Relaxed structures: amorphous In67Sn17Zr10Zn6 oxide

A learned potential made each cell by melting and quenching, and DFT then relaxed it at 0 K.

A cell of the glass, with its volume free (In26O63Sn7Zn2Zr4), relaxed in r2SCAN+rVV10:
102
Lattice="11.0466 0 0 0 11.0466 0 0 0 11.0466" pbc="T T T"
O 8.615 3.025 0.561
In 10.998 6.839 0.625
O 1.132 5.114 0.728
O 3.745 8.676 0.899
O 3.152 3.136 1.003
O 4.401 0.522 1.105
In 1.071 3.068 1.128
O 9.135 0.4 1.18
O 9.178 5.962 1.211
O 3.78 5.849 1.397
O 1.307 10.738 1.389
In 5.455 7.204 1.455
O 5.904 2.696 1.558
Sn 8.575 9.455 1.615
O 6.383 5.225 1.752
O 10.355 8.441 1.835
Sn 3.179 10.3 2.046
O 6.771 10.279 2.066
Sn 5.898 0.971 2.51
In 9.094 2.345 2.475
In 4.583 4.075 2.486
O 7.426 7.885 2.567
O 0.101 2.253 2.727
In 2.686 6.885 2.781
In 8.071 5.867 3.002
In 0.296 9.762 3.054
O 2.266 8.908 3.196
O 4.726 7.579 3.392
O 9.255 10.143 3.505
O 4.66 10.633 3.498
O 2.493 0.82 3.636
O 7.588 1.579 3.666
O 8.824 3.976 3.89
O 1.026 6.373 3.858
In 6.181 9.076 3.877
O 5.15 2.252 4.135
O 3.568 5.008 4.068
Sn 1.019 1.842 4.51
O 6.562 5.174 4.619
O 0.822 3.793 4.946
O 9.049 6.673 5
Zr 8.526 0.085 5.132
O 0.559 9.493 5.128
Sn 4.08 0.817 5.164
Zr 7.05 3.218 5.161
In 4.877 6.371 5.193
Zn 2.33 8.725 5.237
O 10.385 1.178 5.288
O 6.499 10.686 5.265
Sn 1.972 5.426 5.407
In 10.08 4.752 5.501
O 3.037 7.075 5.831
O 6.196 8.027 5.75
In 10.262 8.16 5.832
O 3.552 10.025 5.929
O 2.392 1.652 6.065
O 8.101 1.758 6.319
O 8.834 9.687 6.449
In 7.487 6.468 6.508
O 0.382 6.232 6.59
O 5.86 3.112 6.743
O 8.35 4.555 6.692
O 2.79 4.423 6.961
In 5.558 9.716 7.03
O 4.711 0.734 7.21
O 5.502 5.82 7.199
Zn 10.031 1.619 7.296
O 10.734 3.548 7.426
In 2.408 10.845 7.562
In 1.618 2.869 7.746
In 6.66 1.541 7.988
O 10.269 8.317 7.953
O 1.865 8.887 8.004
O 0.741 0.962 8.054
In 4.587 4.058 8.05
O 7.626 7.53 8.336
O 7.077 10.572 8.331
Zr 0.837 7.218 8.48
O 4.676 8.706 8.601
Zr 8.67 9.362 8.643
In 9.303 4.36 8.657
O 8.672 2.241 8.838
In 5.548 6.886 8.98
O 2.953 3.147 9.319
O 2.608 6.586 9.407
O 9.861 10.843 9.505
O 7.62 4.991 9.593
O 10.358 6.096 9.589
O 5.711 2.367 9.674
O 2.778 10.952 9.753
O 4.953 5.013 9.922
In 3.092 8.701 9.942
O 0.9 8.424 10.435
In 0.728 10.682 10.389
Sn 9.336 1.461 10.545
In 3.904 1.656 10.513
In 8.275 6.741 10.512
O 0.253 1.878 10.698
In 2.974 4.987 10.688
O 8.666 8.81 10.717
O 6.336 7.48 10.758
In 6.638 3.872 11.022

A cell of the glass, with its volume free (In26O63Sn7Zn2Zr4), relaxed in r2SCAN+rVV10:
102
Lattice="11.0085 0 0 0 11.0085 0 0 0 11.0085" pbc="T T T"
Zn 2.14 10.06 0.188
O 4.092 10.285 0.2
In 6.853 0.623 0.348
O 5.82 2.579 0.266
O 10.639 9.28 0.345
In 1.898 2.693 0.352
Sn 2.731 6.382 0.468
O 4.649 5.974 0.578
In 10.214 0.476 0.785
O 1.388 0.674 0.876
In 7.654 3.626 0.914
In 10.715 5.209 0.869
In 8.544 8.564 0.861
O 7.658 6.745 1.34
O 2.43 8.327 1.344
O 5.524 8.399 1.448
O 8.344 10.552 1.512
O 10.175 7.134 1.893
O 1.611 5.429 1.964
Sn 5.801 6.485 2.07
O 5.696 0.372 2.206
O 10.787 2.242 2.232
O 9.292 4.431 2.203
In 5.097 2.466 2.318
O 2.923 2.83 2.268
O 6.313 4.514 2.331
In 0.563 8.616 2.271
In 4.248 9.769 2.327
O 7.576 2.179 2.605
O 10.817 10.513 2.827
In 1.459 1.159 2.956
In 8.837 6.203 3.147
O 3.135 0.067 3.398
In 7.376 0.064 3.479
Zr 9.321 2.752 3.525
O 4.334 5.918 3.477
In 2.543 4.526 3.656
O 7.005 6.689 4.046
O 8.397 9.366 4.186
O 5.05 3.077 4.299
O 0.96 8.754 4.335
O 4.234 8.856 4.374
O 9.023 0.975 4.539
In 6.194 4.743 4.591
O 0.983 0.675 4.931
O 8.058 3.95 4.919
Zr 10.298 10.29 4.894
O 10.539 3.457 5.048
O 2.096 6.173 5.062
O 9.836 6.199 5.052
Sn 3.898 7.046 5.112
O 2.507 3.114 5.231
In 2.517 10.094 5.16
O 6.399 0.647 5.397
In 8.17 7.688 5.624
In 4.268 2.107 5.878
In 0.497 7.375 5.905
O 5.246 5.863 6.11
In 0.831 2.384 6.243
O 9.887 8.718 6.151
O 3.807 0.132 6.447
Sn 9.374 4.547 6.384
In 8.102 1.297 6.559
O 10.163 0.663 6.716
In 5.649 10.169 6.732
O 1.289 9.573 6.819
O 3.816 7.887 6.945
O 6.927 8.549 7.004
O 8.401 6.058 7.285
O 8.519 3.051 7.583
O 10.992 4.007 7.659
O 1.727 1.343 7.809
O 4.656 2.12 7.927
O 7.302 0.023 7.996
O 3.266 4.95 8.033
O 0.854 7.007 7.981
Zr 4.682 6.285 8.091
Zn 2.411 8.455 8.153
Sn 0.298 10.901 8.175
Zr 3.441 0.571 8.664
Sn 7.9 9.232 8.661
O 9.868 9.595 8.666
O 4.695 9.939 8.657
O 5.928 4.829 8.905
In 1.368 5.036 8.868
In 7.672 5.917 9.258
O 6.127 7.456 9.254
O 1.818 10.001 9.302
In 9.665 2.843 9.379
In 4.551 3.486 9.63
In 10.851 8.03 9.608
O 10.669 1.036 9.705
O 3.453 7.478 9.714
O 8.748 7.662 9.833
O 3.371 1.823 10.195
O 8.791 4.639 10.428
Sn 5.046 8.749 10.351
O 6.963 9.713 10.427
O 0.288 3.712 10.492
O 2.803 4.489 10.529
O 0.841 6.454 10.556
O 8.533 1.876 10.974

A cell of the glass, with its volume free (In26O61Sn6Zn2Zr4), relaxed in r2SCAN+rVV10:
99
Lattice="10.9305 0 0 0 10.9305 0 0 0 10.9305" pbc="T T T"
O 6.224 2.934 0.021
O 4.588 9.028 0.239
Sn 2.48 2.587 0.337
In 0.805 10.22 0.526
In 5.219 4.685 0.705
In 3.464 7.348 0.721
O 7.69 8.207 0.718
O 10.795 8.334 0.676
O 7.692 0.728 0.87
O 1.075 3.9 1.005
In 5.469 1.263 1.123
Sn 8.025 2.818 1.134
O 9.826 5.623 1.092
O 1.709 1.025 1.389
O 4.005 2.924 1.729
In 8.63 9.819 1.727
O 7.189 4.629 1.82
O 2.287 8.864 1.944
In 8.16 6.535 2.041
O 4.057 5.823 2.095
O 9.696 2.789 2.29
O 10.548 10.409 2.367
O 4.705 10.921 2.5
Sn 10.832 4.553 2.561
In 0.312 8.079 2.704
O 6.795 2.127 2.849
In 0.354 1.378 2.99
O 9.191 8.067 3.088
O 0.973 6.141 3.168
Sn 3.322 9.806 3.403
O 7.394 10.002 3.387
In 3.346 3.712 3.464
O 6.817 7.1 3.602
O 1.179 3.264 3.752
O 9.183 5.078 3.821
In 6.109 0.479 4.048
In 7.461 3.791 3.974
In 4.958 6.374 3.971
O 1.939 0.099 4.217
O 5.509 4.298 4.344
O 3.633 8.015 4.353
Sn 7.891 8.52 4.665
O 0.733 8.389 4.764
O 10.393 1.108 4.893
O 3.197 5.242 4.852
O 4.468 10.497 5.037
O 3.516 2.468 5.201
In 1.662 6.572 5.21
O 9.256 9.847 5.542
Zr 0.436 10.215 5.522
O 8.381 3.195 5.786
O 6.828 0.902 5.919
In 1.487 3.259 5.989
In 9.4 5.233 5.975
O 0.486 5.038 6.078
O 8.619 7.224 6.056
O 6.454 9.05 6.073
Zr 3.248 0.695 6.189
Zr 8.843 1.092 6.193
O 5.362 6.436 6.247
In 4.627 4.407 6.303
In 4.235 8.246 6.419
O 2.455 9.712 6.616
O 1.365 1.295 6.735
O 2.526 6.969 7.193
Zn 6.952 6.465 7.366
O 2.965 3.83 7.464
O 0.016 9.993 7.482
Zr 6.279 10.489 7.542
In 9.152 8.633 7.626
O 4.431 0.789 7.826
O 9.651 1.938 7.833
O 8.459 5.276 7.819
O 8.303 10.556 7.81
O 5.87 4.088 7.921
In 7.95 3.386 8.218
In 1.538 8.517 8.276
O 4.786 9.017 8.254
O 6.848 1.641 8.548
In 0.415 0.796 8.639
O 10.622 7.638 8.612
O 7.391 7.877 8.624
In 2.365 5.28 8.821
In 4.931 2.619 9.025
O 0.374 4.996 9.265
O 1.895 10.143 9.608
In 8.265 0.642 9.743
O 1.311 2.311 9.672
In 3.961 10.338 9.659
O 6.401 10.307 9.726
O 2.149 7.04 10.068
O 10.162 0.047 10.244
O 3.621 4.042 10.2
Sn 6.273 8.282 10.22
O 8.911 2.935 10.268
Zn 10.761 3.495 10.278
In 10.823 6.64 10.413
O 4.019 1.3 10.507
O 5.327 6.517 10.606

A cell of the glass, with its volume free (In26O62Sn7Zn3Zr3), relaxed in r2SCAN+rVV10:
101
Lattice="10.9042 0 0 0 10.9042 0 0 0 10.9042" pbc="T T T"
Sn 9.381 2.407 0.083
O 2.547 3.731 0.065
In 6.582 3.783 0.625
In 4.536 1.107 0.667
O 9.175 9.055 0.72
O 8.12 0.92 0.818
In 1.263 5.237 0.767
O 0.036 1.317 0.949
O 10.487 6.498 0.895
In 3.36 8.467 0.901
O 2.543 1.285 0.966
Zn 6.125 6.705 1.053
O 1.421 9.412 1.127
O 8.507 3.6 1.506
O 4.313 10.12 1.736
O 2.403 6.765 1.853
O 7.959 6.862 1.881
O 6.94 9.87 1.986
O 5.869 2.002 2.124
O 5.833 4.988 2.146
O 4.881 7.595 2.32
O 0.492 4.464 2.513
In 9.571 5.438 2.514
In 1.317 0.825 2.612
Sn 7.527 0.949 2.844
In 0.982 8.215 2.774
O 3.419 3.713 2.87
In 3.986 5.751 3.014
In 8.603 8.731 2.966
Sn 5.393 9.335 3.274
O 10.155 7.382 3.513
O 8.968 10.718 3.627
In 4.37 2.025 3.843
In 6.878 4.249 3.763
O 0.671 10.115 3.793
O 3.003 0.566 3.855
O 0.278 2.135 4.119
O 8.065 2.496 4.064
In 1.734 3.758 4.081
O 6.001 0.272 4.2
O 8.649 5.171 4.431
O 7.002 8.556 4.437
O 1.815 7.931 4.731
O 5.658 3.072 5.021
O 3.38 5.693 5.011
O 4.372 9.094 5.007
O 5.951 5.682 5.056
In 10.388 0.381 5.192
In 9.823 3.567 5.309
O 0.524 4.804 5.334
In 2.373 9.997 5.29
In 0.173 6.809 5.441
O 3.134 3.077 5.548
In 7.513 6.848 5.629
Zn 7.266 2.276 5.942
Zn 3.457 7.414 5.921
Zr 4.594 4.489 6.242
O 9.316 7.592 6.176
In 5.912 10.267 6.153
O 1.297 0.472 6.383
O 9.307 1.913 6.383
O 9.562 10.27 6.851
O 4.452 0.709 7.094
In 2.537 1.918 7.183
O 2.848 8.903 7.179
O 7.065 0.811 7.264
O 6.591 3.687 7.292
O 9.653 4.462 7.375
O 0.887 6.568 7.378
O 4.234 6.146 7.679
O 7.067 6.572 7.712
O 5.648 9.032 7.804
O 4.102 3.376 7.966
In 9.626 8.524 7.987
Sn 8.986 0.857 8.096
O 1.418 3.29 8.368
In 5.757 2.031 8.487
In 7.952 4.748 8.453
Sn 0.302 4.971 8.507
In 3.942 10.208 8.585
In 1.935 7.776 8.693
Zr 5.575 7.287 8.805
O 9.573 6.67 9.088
O 2.709 0.936 9.202
O 0.376 9.023 9.181
O 8.124 2.462 9.332
O 8.528 10.098 9.252
O 10.482 1.124 9.485
In 3.697 4.662 9.539
O 1.802 5.904 9.693
O 3.691 8.466 9.776
O 5.643 0.085 10.055
Zr 1.492 2.152 10.287
O 5.201 2.86 10.361
O 10.732 3.837 10.361
O 7.606 5.321 10.424
O 4.923 6.087 10.442
O 6.894 8.063 10.447
In 10.773 10.195 10.781
Sn 8.798 7.042 10.886
Sn 7.332 10.053 10.855

A cell of the glass, with its volume free (In26O63Sn7Zn2Zr4), relaxed in r2SCAN+rVV10:
102
Lattice="10.986 0 0 0 10.986 0 0 0 10.986" pbc="T T T"
O 2.382 2.03 0.05
O 9.136 8.511 0.013
In 6.584 2.082 0.528
O 10.336 5.792 0.502
Zn 9.369 1.123 0.706
In 3.808 5.232 0.815
Sn 3.611 0.683 0.911
O 5.492 6.5 0.875
In 4.225 8.456 0.908
In 0.747 3.118 0.979
In 0.871 9.87 1.153
O 7.99 6.322 1.333
O 1.891 4.806 1.465
O 0.617 7.751 1.507
O 7.505 3.705 1.56
In 9.547 7.541 1.941
O 2.828 9.973 1.868
O 5.286 1.323 1.983
O 8.183 1.007 2.242
O 0.276 1.551 2.318
O 4.884 4.23 2.383
Sn 6.567 5.431 2.401
In 1.662 6.474 2.704
O 3.579 7.256 2.69
O 5.314 9.477 2.734
O 2.934 1.382 2.779
O 8.534 9.134 2.864
O 10.448 3.967 3.161
O 0.405 9.863 3.214
In 6.476 0.093 3.374
In 8.416 2.877 3.417
In 9.667 10.913 3.492
Zr 4.337 2.58 3.661
O 6.396 6.965 3.768
In 2.263 10.658 3.861
O 7.691 4.736 4.048
O 9.47 6.968 3.981
O 2.44 3.478 4.148
O 6.548 2.116 4.213
Sn 0.59 2.504 4.169
Sn 4.685 8.179 4.164
O 9.695 1.681 4.629
O 1.355 6.287 4.689
Zr 8.091 8.343 4.722
In 10.37 5.323 4.754
O 7.955 10.542 4.808
O 3.279 9.366 5.094
O 1.289 0.917 5.248
O 4.466 1.115 5.221
O 4.847 4.005 5.181
In 3.031 5.127 5.354
O 6.104 9 5.447
In 6.352 5.46 5.486
O 4.49 6.729 5.655
O 0.121 3.607 5.869
O 9.606 8.952 6.022
In 5.944 2.351 6.28
Zn 4.059 10.673 6.417
O 7.516 6.988 6.493
O 10.567 6.023 6.749
In 8.428 10.687 6.799
In 0.335 7.995 6.89
O 7.045 4.27 7.115
In 0.798 0.92 7.242
O 2.438 4.846 7.249
In 5.666 7.959 7.211
O 7.062 1.126 7.59
Sn 0.532 4.296 7.734
O 2.816 0.413 7.934
O 4.808 2.99 7.902
In 8.788 6.065 7.895
O 2.31 7.831 7.863
O 0.596 9.874 7.864
O 9.806 0.71 8.047
O 4.757 9.649 8.001
O 1.258 2.562 8.417
O 5.143 6.354 8.405
O 9.598 4.125 8.472
O 7.924 9.502 8.524
In 8.618 2.248 8.842
Sn 5.885 4.499 8.791
In 3.107 6.071 8.797
O 10.252 7.554 8.81
Sn 2.495 9.589 8.84
In 3.281 2.324 9.112
In 6.202 10.684 9.331
O 1.144 5.319 9.396
Zr 9.872 9.623 9.464
O 7.562 5.936 9.565
O 7.134 3.401 9.91
O 4.132 4.362 9.944
O 0.971 8.966 10.183
O 7.824 0.819 10.331
O 4.944 1.252 10.325
Zr 0.573 6.915 10.439
O 3.419 10.07 10.514
O 5.901 9.119 10.74
O 2.859 6.999 10.777
In 7.193 7.588 10.797
O 9.901 2.86 10.947
O 10.565 10.899 10.905
In 8.724 4.632 10.981
